Relaxed structures from a DFT study of an interstitial O2 molecule in amorphous In-Zn oxide (In:Zn = 5:1)

They can include metastable forms and reference structures, such as a clean host or a free molecule. Learned potentials proposed many of the starting structures, and made any amorphous part.

A periodic cell (In60O102Zn12), relaxed in r2SCAN:
174
Lattice="13.2377 0 0 0 13.2377 0 0 0 13.2377" pbc="T T T"
O 12.144 4.446 0.067
O 0.484 8.577 0.138
In 2.888 4.853 0.339
O 11.188 7.254 0.341
In 5.465 8.129 0.419
O 5.003 11.811 0.434
In 13.232 6.416 0.508
O 12.175 0.846 0.607
O 6.561 1.47 0.636
In 6.973 12.754 0.7
O 3.509 1.312 0.81
O 3.551 8.973 0.834
In 13.079 2.739 0.951
In 9.02 7.157 1.044
O 9.028 11.964 1.043
In 11.93 9.294 1.095
O 7.461 4.104 1.184
In 10.241 0.522 1.301
O 4.487 3.718 1.287
In 5.787 5.324 1.639
O 2.018 6.304 1.617
O 1.651 3.537 1.722
O 6.91 7.078 1.679
O 6.16 9.588 1.848
Zn 0.919 11.699 1.791
O 12.444 11.085 2.203
In 6.772 2.616 2.422
O 9.189 8.805 2.386
In 4.643 10.981 2.441
O 2.721 11.926 2.417
In 3.354 2.36 2.557
O 9.437 5.754 2.575
O 12.937 5.874 2.605
In 2.855 7.988 2.581
O 11.836 2.907 2.657
In 8.104 10.487 2.701
O 6.755 12.036 2.672
In 11.203 4.857 2.926
O 11.842 8.381 2.897
O 4.472 6.615 3.01
O 8.1 1.192 3.145
O 10.885 0.398 3.274
In 1.462 4.842 3.348
In 5.954 8.144 3.444
O 5.214 1.657 3.522
O 6.304 4.451 3.568
O 1.893 1.388 3.776
O 4.15 9.314 3.804
O 1.502 8.897 3.874
In 12.862 1.601 3.974
In 11.636 11.75 3.998
In 8.103 5.474 4.115
O 3.283 3.921 4.197
In 13.198 7.528 4.155
In 10.258 8.674 4.16
O 9.73 10.775 4.229
In 6.568 0.093 4.335
In 9.59 1.744 4.411
O 4.801 12.07 4.382
In 2.834 12.855 4.407
O 7.086 9.549 4.596
O 13.199 12.952 4.686
O 0.49 3.428 4.833
O 1.397 6.236 4.848
In 4.721 5.45 4.869
O 8.754 3.678 5.003
O 11.285 5.258 4.967
O 6.551 6.747 4.953
O 9.193 7.146 5.213
Zn 5.1 2.366 5.36
O 11.374 2.163 5.461
In 2.705 9.533 5.52
Zn 5.763 10.764 5.51
O 11.839 8.257 5.592
In 2.207 2.679 5.75
O 2.072 11.509 5.754
O 9.457 0.251 5.931
O 6.822 1.61 5.948
O 3.662 1.16 5.965
In 7.625 8.206 6.142
O 7.199 12.029 6.05
In 12.265 3.931 6.219
O 11.678 11.152 6.18
O 5.498 4.029 6.307
O 3.809 6.761 6.324
In 9.382 11.371 6.291
In 10.742 6.529 6.525
O 4.573 9.805 6.655
In 0.324 12.436 6.691
In 7.673 3.549 6.783
In 1.81 6.132 6.865
O 1.403 8.49 7.071
O 9.044 9.453 7.052
O 1.172 1.229 7.202
O 2.6 4.173 7.172
O 12.795 5.669 7.216
In 10.647 1.341 7.276
In 12.553 9.487 7.273
In 7.679 0.417 7.408
Zn 4.881 7.891 7.408
Zn 3.046 0.683 7.766
O 9.275 5.178 7.768
O 8.869 2.204 7.94
O 6.755 7.524 7.869
O 11.717 3.029 8.092
O 11.316 7.782 8.111
O 12.069 0.155 8.171
In 4.479 3.935 8.196
O 0.627 10.995 8.164
O 9.156 12.263 8.332
Zn 4.509 10.723 8.407
O 6.732 4.044 8.675
O 3.391 12.307 8.791
In 9.713 8.947 8.95
In 0.055 1.821 8.973
O 3.919 2.033 9.014
In 7.658 5.968 8.962
O 1.386 6.495 8.993
O 4.149 8.813 9.016
Zn 10.151 3.848 9.138
In 2.115 8.463 9.128
In 12.519 6.385 9.169
O 11.382 10.152 9.211
O 6.841 0.733 9.378
In 11.103 12.188 9.563
O 4.235 5.415 9.651
O 5.794 11.487 9.711
Zn 4.902 0.247 9.751
Zn 7.313 2.59 9.938
O 1.142 3.535 9.911
In 1.628 11.706 9.944
O 9.142 7.214 10.033
In 7.839 12.08 10.046
O 1.328 0.566 10.206
O 11.467 4.958 10.322
Zn 4.751 7.566 10.437
O 8.559 10.011 10.394
In 2.36 5.424 10.53
O 1.178 9.643 10.54
O 6.469 6.572 10.616
O 9.107 3.075 10.656
O 11.957 1.77 10.79
In 2.598 2.142 10.842
O 12.155 7.612 10.838
O 12.774 11.874 10.849
O 2.905 7.533 11.101
In 12.403 9.687 11.084
O 9.715 12.713 11.062
In 7.661 8.197 11.231
Zn 10.097 1.46 11.395
In 12.879 3.737 11.442
Zn 5.381 5.025 11.377
O 4.146 0.73 11.519
O 6.429 3.374 11.617
O 3.16 11.02 11.636
In 10.604 6.445 11.66
O 5.685 8.916 11.745
In 5.267 10.958 11.691
O 3.567 3.79 11.819
In 13.178 0.329 12.07
O 7.25 11.748 12.101
O 1.192 5.362 12.252
O 0.942 2.242 12.419
In 2.278 9.116 12.384
In 9.197 10.777 12.473
O 8.906 5.757 12.586
O 11.171 10.218 12.649
In 8.377 3.665 12.652
In 4.97 2.294 12.838
O 8.492 8.796 12.974
O 4.801 6.107 13.085
O 9.457 1.877 13.186
O 1.184 12.271 13.205
In 3.168 12.741 13.197

A periodic cell (In60O104Zn12, net moment 2 μB), relaxed in r2SCAN:
176
Lattice="13.2377 0 0 0 13.2377 0 0 0 13.2377" pbc="T T T"
O 11.358 13.104 0.029
O 1.044 12.414 0.236
In 3.097 12.693 0.167
In 3.098 5.09 0.408
O 11.219 7.11 0.371
In 5.65 8.245 0.388
In 0.099 6.668 0.545
O 5.011 11.834 0.475
O 6.628 1.479 0.62
In 0.231 3.461 0.651
O 11.274 12.062 0.672
In 7.043 12.754 0.725
O 3.508 1.327 0.815
O 3.628 8.973 0.803
In 8.972 7.165 0.933
O 8.825 11.653 1.014
O 4.689 3.712 1.249
O 7.615 4.159 1.221
In 11.686 9.169 1.196
In 10.602 1.663 1.501
In 5.913 5.349 1.641
O 12.68 1.887 1.703
O 2.026 3.729 1.668
O 1.935 6.525 1.727
O 6.961 7.121 1.752
O 6.247 9.602 1.907
O 12.938 5.087 2.025
Zn 0.919 11.501 1.981
O 9.604 8.977 2.059
In 6.842 2.637 2.405
O 12.521 10.685 2.445
O 2.772 11.867 2.406
In 4.774 11.033 2.498
In 3.477 2.422 2.55
In 2.958 8.107 2.613
In 8.19 10.484 2.675
O 6.77 12.05 2.724
O 10.229 3.234 2.777
O 9.434 6.271 2.785
O 12.026 7.761 2.825
In 11.096 5.089 2.863
O 4.486 6.622 3.004
O 10.918 0.438 3.185
O 8.06 1.229 3.273
In 1.476 4.903 3.312
O 5.256 1.691 3.53
In 5.986 8.135 3.482
O 6.343 4.472 3.578
O 2.014 1.392 3.749
In 12.983 1.496 3.728
O 1.623 9.091 3.907
O 4.242 9.352 3.851
In 11.529 11.789 3.947
In 10.284 8.387 3.956
O 3.29 3.976 4.197
In 8.109 5.485 4.184
O 9.764 10.612 4.216
In 6.626 0.118 4.375
In 9.634 1.93 4.379
In 0.099 7.853 4.396
O 4.845 12.085 4.444
In 2.903 12.869 4.402
O 0.046 12.822 4.498
O 0.484 3.404 4.611
O 7.17 9.53 4.581
O 1.292 6.267 4.806
O 11.339 5.312 4.905
In 4.737 5.458 4.862
O 6.538 6.763 5.015
O 8.74 3.769 5.155
O 9.182 7.171 5.293
O 11.53 2.073 5.359
Zn 5.123 2.374 5.365
Zn 5.84 10.758 5.518
In 2.199 2.646 5.634
O 11.749 8.371 5.572
In 2.802 9.585 5.599
O 9.485 0.247 5.848
O 2.18 11.557 5.806
O 3.698 1.172 5.954
O 6.8 1.616 6.045
In 12.299 3.885 6.079
O 7.248 12.019 6.059
In 7.634 8.244 6.201
O 11.666 11.206 6.168
O 5.443 4.041 6.329
O 3.755 6.734 6.316
In 9.393 11.338 6.257
In 10.732 6.482 6.527
In 0.326 12.372 6.566
O 4.663 9.772 6.677
In 7.613 3.529 6.833
In 1.77 6.074 6.837
O 1.362 8.435 6.996
O 1.212 1.133 7.054
O 2.486 4.1 7.12
O 9.01 9.487 7.148
In 10.745 1.249 7.165
O 12.775 5.615 7.15
In 12.457 9.523 7.318
In 7.773 0.417 7.406
Zn 4.857 7.821 7.422
Zn 3.086 0.597 7.695
O 9.23 5.176 7.719
O 8.996 2.211 7.886
O 6.714 7.523 7.889
O 11.816 2.928 7.998
O 12.128 0.053 8.134
O 11.328 7.762 8.092
O 0.623 10.949 8.095
In 4.374 3.909 8.17
O 9.195 12.256 8.316
Zn 4.511 10.669 8.425
O 6.689 4.015 8.703
In 0.16 1.71 8.788
O 3.365 12.251 8.778
In 7.63 5.942 8.934
O 3.862 2 8.99
Zn 10.025 3.72 8.955
O 1.346 6.404 8.993
O 4.054 8.754 9.003
In 9.723 8.905 8.999
In 12.474 6.307 9.117
In 2.037 8.37 9.077
O 6.842 0.716 9.345
O 11.407 10.086 9.303
O 4.081 5.353 9.637
In 11.164 12.155 9.614
Zn 4.892 0.24 9.743
O 5.748 11.484 9.698
O 1.074 3.477 9.877
In 1.607 11.629 9.882
Zn 7.234 2.554 9.961
O 9.056 7.181 9.971
In 7.817 12.034 9.998
O 11.331 4.828 10.055
O 1.337 0.524 10.154
O 8.493 9.966 10.396
Zn 4.642 7.522 10.458
O 1.197 9.577 10.501
O 9.058 2.989 10.616
In 2.221 5.349 10.633
O 6.354 6.512 10.567
O 11.851 1.412 10.717
In 2.601 2.136 10.835
O 12.207 7.394 10.888
O 12.835 11.748 10.921
O 9.669 12.599 11.028
In 12.539 3.383 11.082
In 7.551 8.145 11.095
O 2.819 7.43 11.167
In 12.443 9.502 11.208
Zn 9.921 1.305 11.312
Zn 5.3 4.963 11.293
O 4.131 0.738 11.509
O 6.399 3.367 11.624
O 5.565 8.952 11.658
In 5.203 11.03 11.705
O 3.063 11.09 11.736
In 10.8 6.051 11.782
O 3.519 3.828 11.85
In 0.074 0.273 11.986
O 7.171 11.81 12.038
O 0.829 2.218 12.291
In 2.328 9.119 12.372
O 1.212 5.315 12.536
O 8.909 5.75 12.533
In 9.031 10.639 12.456
In 8.36 3.671 12.609
O 10.974 9.912 12.598
In 4.98 2.25 12.843
O 11.798 4.281 12.769
O 8.087 8.701 12.974
O 9.49 1.926 13.094
O 4.889 6.179 13.12
O 0.383 8.754 13.235

A periodic cell (In60O104Zn12, net moment 2 μB), relaxed in HSE06:
176
Lattice="13.2377 0 0 0 13.2377 0 0 0 13.2377" pbc="T T T"
O 0.409 8.738 0.018
O 11.332 13.076 0.001
O 1.051 12.442 0.218
In 3.105 12.684 0.179
In 3.105 5.061 0.41
O 11.275 7.104 0.402
In 5.601 8.212 0.401
O 5.009 11.816 0.481
O 6.624 1.438 0.622
In 0.143 6.661 0.579
In 0.241 3.44 0.676
O 11.316 12.124 0.725
In 7.036 12.719 0.723
O 3.534 1.307 0.825
O 3.603 8.928 0.8
In 8.978 7.153 0.947
O 8.805 11.617 1.001
O 7.58 4.124 1.185
In 11.695 9.155 1.204
O 4.686 3.698 1.252
In 10.587 1.718 1.524
In 5.916 5.333 1.636
O 12.66 1.893 1.724
O 2.027 3.721 1.675
O 6.945 7.111 1.716
O 1.95 6.499 1.768
O 6.236 9.583 1.894
O 12.948 5.078 2.049
Zn 0.91 11.505 1.952
O 9.606 8.954 2.089
In 6.82 2.618 2.387
O 2.772 11.853 2.397
In 3.472 2.407 2.549
O 12.514 10.687 2.451
In 4.779 11.025 2.502
In 2.972 8.09 2.625
In 8.184 10.464 2.659
O 6.778 12.032 2.729
O 10.243 3.258 2.816
O 9.413 6.205 2.751
In 11.114 5.111 2.893
O 12.016 7.776 2.863
O 4.5 6.619 3.017
O 10.887 0.457 3.176
O 8.045 1.254 3.294
In 1.487 4.89 3.327
O 5.25 1.683 3.527
In 5.99 8.125 3.469
O 6.35 4.462 3.559
O 2.01 1.382 3.748
In 12.958 1.516 3.743
O 4.25 9.351 3.84
O 1.644 9.03 3.934
In 11.51 11.812 3.929
In 10.315 8.455 3.993
O 3.288 3.965 4.196
In 8.116 5.466 4.17
O 9.759 10.631 4.208
In 6.632 0.111 4.365
In 9.619 1.946 4.39
In 0.105 7.825 4.41
O 4.841 12.091 4.427
In 2.909 12.871 4.392
O 13.226 12.858 4.511
O 0.482 3.389 4.628
O 7.162 9.513 4.571
O 1.25 6.223 4.836
O 11.338 5.32 4.928
In 4.756 5.436 4.855
O 6.568 6.747 4.978
O 8.715 3.775 5.176
O 9.218 7.19 5.264
O 11.507 2.107 5.364
Zn 5.115 2.342 5.368
Zn 5.838 10.754 5.5
In 2.193 2.639 5.631
O 11.784 8.395 5.586
In 2.784 9.61 5.603
O 2.132 11.564 5.756
O 9.485 0.26 5.862
O 3.671 1.167 5.956
O 7.249 12.025 6.035
O 6.79 1.595 6.058
In 12.307 3.903 6.089
In 7.656 8.229 6.168
O 11.64 11.217 6.162
O 5.428 4.015 6.329
O 3.772 6.672 6.322
In 9.383 11.351 6.253
In 10.727 6.489 6.538
In 0.296 12.389 6.549
O 4.637 9.793 6.666
In 7.592 3.501 6.835
In 1.777 6.075 6.849
O 1.414 8.437 7.022
O 1.187 1.126 7.066
O 2.465 4.091 7.111
O 9.004 9.491 7.124
In 10.736 1.283 7.161
O 12.76 5.627 7.169
In 12.431 9.547 7.317
In 7.776 0.407 7.406
Zn 4.84 7.834 7.388
Zn 3.06 0.604 7.709
O 9.252 5.205 7.728
O 6.702 7.508 7.82
O 8.986 2.212 7.887
O 11.824 2.938 7.995
O 12.088 0.073 8.139
In 4.344 3.906 8.149
O 11.321 7.787 8.085
O 0.584 10.968 8.063
O 9.152 12.23 8.311
Zn 4.505 10.666 8.439
O 6.7 4.034 8.685
In 0.142 1.708 8.793
O 3.337 12.235 8.775
In 7.612 5.964 8.895
O 3.861 2.002 8.981
Zn 10.034 3.759 8.96
O 1.331 6.405 9.008
O 4.06 8.747 8.992
In 9.699 8.932 8.981
In 12.457 6.337 9.119
In 2.05 8.356 9.099
O 6.846 0.71 9.338
O 11.384 10.099 9.308
O 4.071 5.321 9.632
In 11.144 12.159 9.602
O 5.733 11.492 9.722
Zn 4.894 0.239 9.753
In 1.573 11.631 9.844
Zn 7.245 2.561 9.942
O 1.094 3.468 9.887
O 9.003 7.218 9.907
In 7.812 12.038 10.016
O 1.345 0.532 10.139
O 11.371 4.843 10.084
O 8.496 9.972 10.411
Zn 4.66 7.55 10.462
O 1.181 9.592 10.483
O 9.061 3.01 10.608
In 2.232 5.359 10.634
O 6.351 6.517 10.555
O 11.886 1.447 10.725
In 2.614 2.143 10.826
O 12.174 7.422 10.879
O 12.832 11.77 10.896
O 9.668 12.645 10.993
In 12.584 3.398 11.09
O 2.825 7.458 11.142
In 7.568 8.128 11.111
In 12.428 9.515 11.2
Zn 9.942 1.341 11.299
Zn 5.304 4.944 11.268
O 4.128 0.758 11.508
O 6.406 3.353 11.622
O 5.599 8.943 11.691
In 5.209 11.009 11.72
In 10.871 6.034 11.836
O 3.078 11.065 11.762
O 3.524 3.818 11.852
In 0.106 0.287 11.952
O 7.172 11.789 12.041
O 0.845 2.222 12.303
In 2.318 9.121 12.368
O 1.256 5.352 12.537
O 8.973 5.742 12.544
In 9.038 10.601 12.464
In 8.365 3.685 12.59
O 11.006 9.94 12.62
In 4.992 2.238 12.848
O 11.871 4.291 12.776
O 8.163 8.671 12.959
O 9.54 1.98 13.09
O 4.872 6.161 13.133

A periodic cell (In60O102Zn12), relaxed in HSE06:
174
Lattice="13.2377 0 0 0 13.2377 0 0 0 13.2377" pbc="T T T"
O 12.196 4.442 0.061
O 0.521 8.557 0.155
In 2.9 4.847 0.348
O 11.218 7.249 0.341
In 5.454 8.108 0.424
O 5.006 11.804 0.442
In 0.011 6.401 0.522
O 12.179 0.86 0.585
O 6.544 1.437 0.648
In 6.981 12.733 0.705
O 3.525 1.306 0.822
O 3.547 8.931 0.821
In 13.099 2.739 0.946
O 9.042 11.971 1.021
In 9.032 7.142 1.056
In 11.983 9.297 1.078
O 7.437 4.074 1.162
In 10.256 0.517 1.262
O 4.487 3.716 1.3
In 5.797 5.314 1.635
O 2.028 6.282 1.644
O 6.904 7.069 1.65
O 1.655 3.538 1.737
Zn 0.932 11.727 1.78
O 6.146 9.572 1.855
O 12.462 11.089 2.211
In 6.745 2.606 2.414
O 9.135 8.76 2.432
In 4.646 10.975 2.447
O 2.733 11.917 2.435
In 3.343 2.358 2.559
O 9.441 5.716 2.576
O 12.935 5.879 2.615
In 2.875 7.975 2.576
O 11.885 2.926 2.656
In 8.088 10.458 2.729
O 6.778 12.02 2.674
O 11.845 8.404 2.883
In 11.216 4.855 2.954
O 4.485 6.612 3.015
O 10.839 0.414 3.243
O 8.051 1.212 3.193
In 1.462 4.843 3.357
In 5.957 8.132 3.439
O 5.196 1.653 3.524
O 6.313 4.448 3.556
O 1.885 1.381 3.778
O 4.154 9.311 3.8
O 1.531 8.858 3.877
In 12.85 1.631 3.993
In 11.607 11.776 3.971
In 8.116 5.456 4.122
In 13.202 7.54 4.137
O 3.27 3.922 4.203
In 10.274 8.673 4.153
O 9.733 10.763 4.225
In 6.563 0.086 4.334
In 9.564 1.727 4.423
O 4.806 12.073 4.374
In 2.85 12.866 4.402
O 7.07 9.529 4.604
O 13.122 12.991 4.701
O 0.484 3.422 4.865
In 4.738 5.432 4.859
O 1.336 6.209 4.872
O 6.575 6.734 4.929
O 8.719 3.668 5.032
O 11.257 5.24 4.986
O 9.216 7.15 5.214
Zn 5.083 2.338 5.365
O 11.338 2.191 5.452
In 2.695 9.565 5.506
Zn 5.762 10.759 5.508
O 11.852 8.255 5.573
O 2.029 11.524 5.705
In 2.201 2.682 5.756
O 9.47 0.24 5.939
O 3.629 1.157 5.971
O 6.792 1.576 5.976
O 7.208 12.026 6.032
In 7.647 8.191 6.127
In 12.257 3.941 6.231
O 11.667 11.142 6.162
O 5.474 4.006 6.309
O 3.815 6.717 6.32
In 9.384 11.363 6.292
In 10.757 6.542 6.53
O 4.545 9.821 6.65
In 0.296 12.453 6.674
In 7.628 3.504 6.781
In 1.814 6.128 6.862
O 1.415 8.515 7.079
O 9.028 9.455 7.06
O 1.15 1.225 7.215
O 2.585 4.168 7.178
O 12.772 5.675 7.233
In 12.555 9.501 7.25
In 10.633 1.369 7.268
In 7.682 0.391 7.411
Zn 4.87 7.898 7.377
Zn 3.023 0.692 7.785
O 9.313 5.22 7.804
O 6.748 7.504 7.823
O 8.844 2.185 7.924
O 11.717 3.032 8.091
O 11.333 7.824 8.093
O 0.597 11.026 8.14
O 12.032 0.177 8.171
In 4.461 3.934 8.193
O 9.124 12.238 8.332
Zn 4.505 10.715 8.428
O 6.739 4.061 8.657
O 3.378 12.3 8.799
In 7.663 5.985 8.939
In 9.716 8.963 8.948
In 0.043 1.822 8.98
O 3.914 2.039 9.016
O 1.383 6.502 8.988
O 4.147 8.798 9.002
In 2.119 8.461 9.129
Zn 10.175 3.901 9.152
In 12.516 6.422 9.166
O 11.365 10.18 9.211
O 6.845 0.718 9.376
In 11.087 12.204 9.554
O 4.224 5.387 9.663
O 5.787 11.483 9.744
Zn 4.904 0.245 9.765
Zn 7.327 2.594 9.921
O 1.148 3.537 9.923
In 1.603 11.719 9.916
O 9.142 7.237 10.027
In 7.835 12.073 10.062
O 1.331 0.576 10.199
O 11.502 4.997 10.341
Zn 4.761 7.578 10.438
O 8.566 10.01 10.408
In 2.357 5.435 10.53
O 1.179 9.663 10.519
O 9.117 3.091 10.648
O 6.481 6.58 10.599
O 11.974 1.792 10.794
In 2.601 2.151 10.845
O 12.136 7.655 10.816
O 12.771 11.898 10.838
O 9.712 12.73 11.042
O 2.905 7.548 11.084
In 12.397 9.72 11.052
In 7.676 8.193 11.238
Zn 10.103 1.477 11.386
In 12.897 3.743 11.441
Zn 5.387 5.014 11.372
O 4.138 0.743 11.525
O 6.44 3.363 11.618
In 10.618 6.477 11.664
In 5.274 10.937 11.714
O 3.174 10.997 11.658
O 3.573 3.771 11.839
O 5.71 8.905 11.767
In 13.196 0.343 12.062
O 7.259 11.725 12.115
O 1.23 5.382 12.262
O 0.95 2.246 12.416
In 2.283 9.114 12.373
In 9.21 10.758 12.48
In 8.383 3.67 12.646
O 8.949 5.747 12.599
O 11.192 10.213 12.646
In 4.975 2.293 12.849
O 8.546 8.769 12.963
O 4.8 6.092 13.088
O 9.463 1.89 13.182
O 1.209 12.313 13.203
In 3.191 12.751 13.187

A periodic cell (In60O104Zn12, charge -1, net moment 1 μB), relaxed in r2SCAN:
176
Lattice="13.2377 0 0 0 13.2377 0 0 0 13.2377" pbc="T T T"
O 0.38 8.775 0
In 3.14 12.721 0.123
O 11.462 13.185 0.078
O 1.123 12.382 0.188
O 11.204 7.137 0.341
In 3.077 5.113 0.424
In 5.687 8.257 0.383
O 5.019 11.826 0.467
O 6.602 1.486 0.64
In 0.056 6.7 0.621
In 0.21 3.469 0.662
O 11.619 12.036 0.727
In 7.033 12.764 0.731
O 3.507 1.347 0.824
O 3.642 8.967 0.795
In 8.998 7.18 0.921
O 8.807 11.681 1.017
O 7.598 4.169 1.213
In 11.688 9.264 1.163
O 4.663 3.743 1.252
In 10.619 1.467 1.454
In 5.909 5.36 1.638
O 2.009 3.742 1.681
O 12.668 1.94 1.771
O 1.913 6.541 1.768
O 6.985 7.119 1.764
O 6.251 9.608 1.908
Zn 0.921 11.498 1.902
O 9.61 8.992 2.042
O 12.904 5.081 2.054
In 6.872 2.643 2.417
O 2.777 11.867 2.413
O 12.627 10.592 2.539
In 4.769 11.041 2.5
In 3.473 2.438 2.56
In 2.983 8.117 2.611
O 10.146 3.118 2.682
O 12.064 7.788 2.743
In 8.201 10.507 2.671
O 6.746 12.046 2.735
O 9.472 6.251 2.771
In 11.044 4.931 2.854
O 4.497 6.63 3
O 10.928 0.398 3.236
O 8.036 1.191 3.278
In 1.452 4.9 3.332
O 5.256 1.72 3.537
In 6.003 8.143 3.477
O 6.342 4.483 3.575
O 2.022 1.403 3.766
In 12.986 1.49 3.755
In 10.307 8.351 3.905
O 1.67 9.088 3.927
O 4.268 9.358 3.859
In 11.572 11.755 3.93
O 3.282 3.993 4.209
In 8.111 5.494 4.168
O 9.78 10.599 4.204
In 0.109 7.882 4.325
In 6.591 0.12 4.382
In 9.633 1.889 4.351
In 2.865 12.852 4.397
O 4.823 12.094 4.461
O 0.075 12.825 4.525
O 0.489 3.402 4.644
O 7.178 9.537 4.583
O 1.254 6.275 4.812
O 11.303 5.255 4.888
In 4.737 5.467 4.862
O 6.542 6.768 5.013
O 8.721 3.75 5.114
O 9.185 7.173 5.268
O 11.515 2.079 5.353
Zn 5.113 2.386 5.375
O 11.759 8.344 5.53
Zn 5.837 10.758 5.508
In 2.817 9.574 5.621
In 2.202 2.652 5.657
O 2.188 11.545 5.83
O 9.473 0.244 5.853
O 3.695 1.181 5.974
O 6.785 1.621 6.055
In 12.295 3.877 6.094
O 7.242 12.02 6.057
In 7.645 8.245 6.193
O 11.679 11.185 6.157
In 9.397 11.336 6.234
O 5.438 4.056 6.335
O 3.746 6.772 6.293
In 10.743 6.48 6.49
In 0.332 12.367 6.585
O 4.674 9.776 6.687
In 7.62 3.535 6.819
In 1.763 6.094 6.831
O 1.356 8.434 7.019
O 1.203 1.143 7.083
O 2.497 4.126 7.126
O 12.764 5.622 7.137
O 9.007 9.493 7.142
In 10.738 1.251 7.159
In 12.467 9.511 7.304
In 7.767 0.416 7.402
Zn 4.863 7.825 7.423
Zn 3.075 0.611 7.715
O 9.217 5.169 7.698
O 8.99 2.212 7.876
O 6.719 7.517 7.877
O 11.809 2.926 7.995
O 12.115 0.039 8.115
O 11.317 7.761 8.061
O 0.626 10.944 8.107
In 4.375 3.911 8.189
O 9.191 12.254 8.305
Zn 4.497 10.677 8.428
O 6.685 4.013 8.697
In 0.128 1.687 8.823
O 3.36 12.262 8.791
In 7.631 5.939 8.931
O 3.849 2.009 9.018
Zn 10.018 3.716 8.955
O 1.34 6.395 8.995
O 4.052 8.751 9
In 9.722 8.909 8.99
In 12.463 6.311 9.102
In 2.035 8.361 9.1
O 6.832 0.723 9.344
O 11.406 10.084 9.274
In 11.157 12.149 9.604
O 4.074 5.357 9.657
O 5.748 11.488 9.685
Zn 4.883 0.25 9.753
O 1.059 3.482 9.903
In 1.601 11.636 9.904
Zn 7.232 2.559 9.965
O 11.324 4.835 10.047
O 9.06 7.181 9.958
In 7.813 12.033 9.985
O 1.313 0.519 10.186
O 8.491 9.969 10.39
Zn 4.644 7.521 10.46
O 1.195 9.579 10.51
O 11.828 1.428 10.65
O 9.052 2.997 10.604
O 6.362 6.516 10.564
In 2.202 5.348 10.652
In 2.56 2.128 10.87
O 12.2 7.41 10.854
O 12.825 11.733 10.901
O 9.662 12.591 11.016
In 12.512 3.379 11.091
In 7.571 8.148 11.1
O 2.815 7.434 11.164
In 12.435 9.514 11.196
Zn 9.921 1.294 11.333
Zn 5.296 4.979 11.308
O 4.121 0.742 11.527
O 6.392 3.378 11.628
O 5.571 8.945 11.646
In 5.22 11.018 11.693
O 3.091 11.071 11.705
In 10.806 6.068 11.772
O 3.49 3.831 11.864
In 13.218 0.238 12.047
O 7.168 11.831 12.025
O 0.774 2.201 12.309
In 2.325 9.125 12.376
O 8.907 5.762 12.521
O 10.922 9.844 12.546
In 9.051 10.7 12.456
In 8.376 3.677 12.613
O 1.196 5.354 12.57
O 11.787 4.301 12.767
In 4.973 2.28 12.854
O 8.06 8.717 12.984
O 9.468 1.937 13.086
O 4.885 6.193 13.118
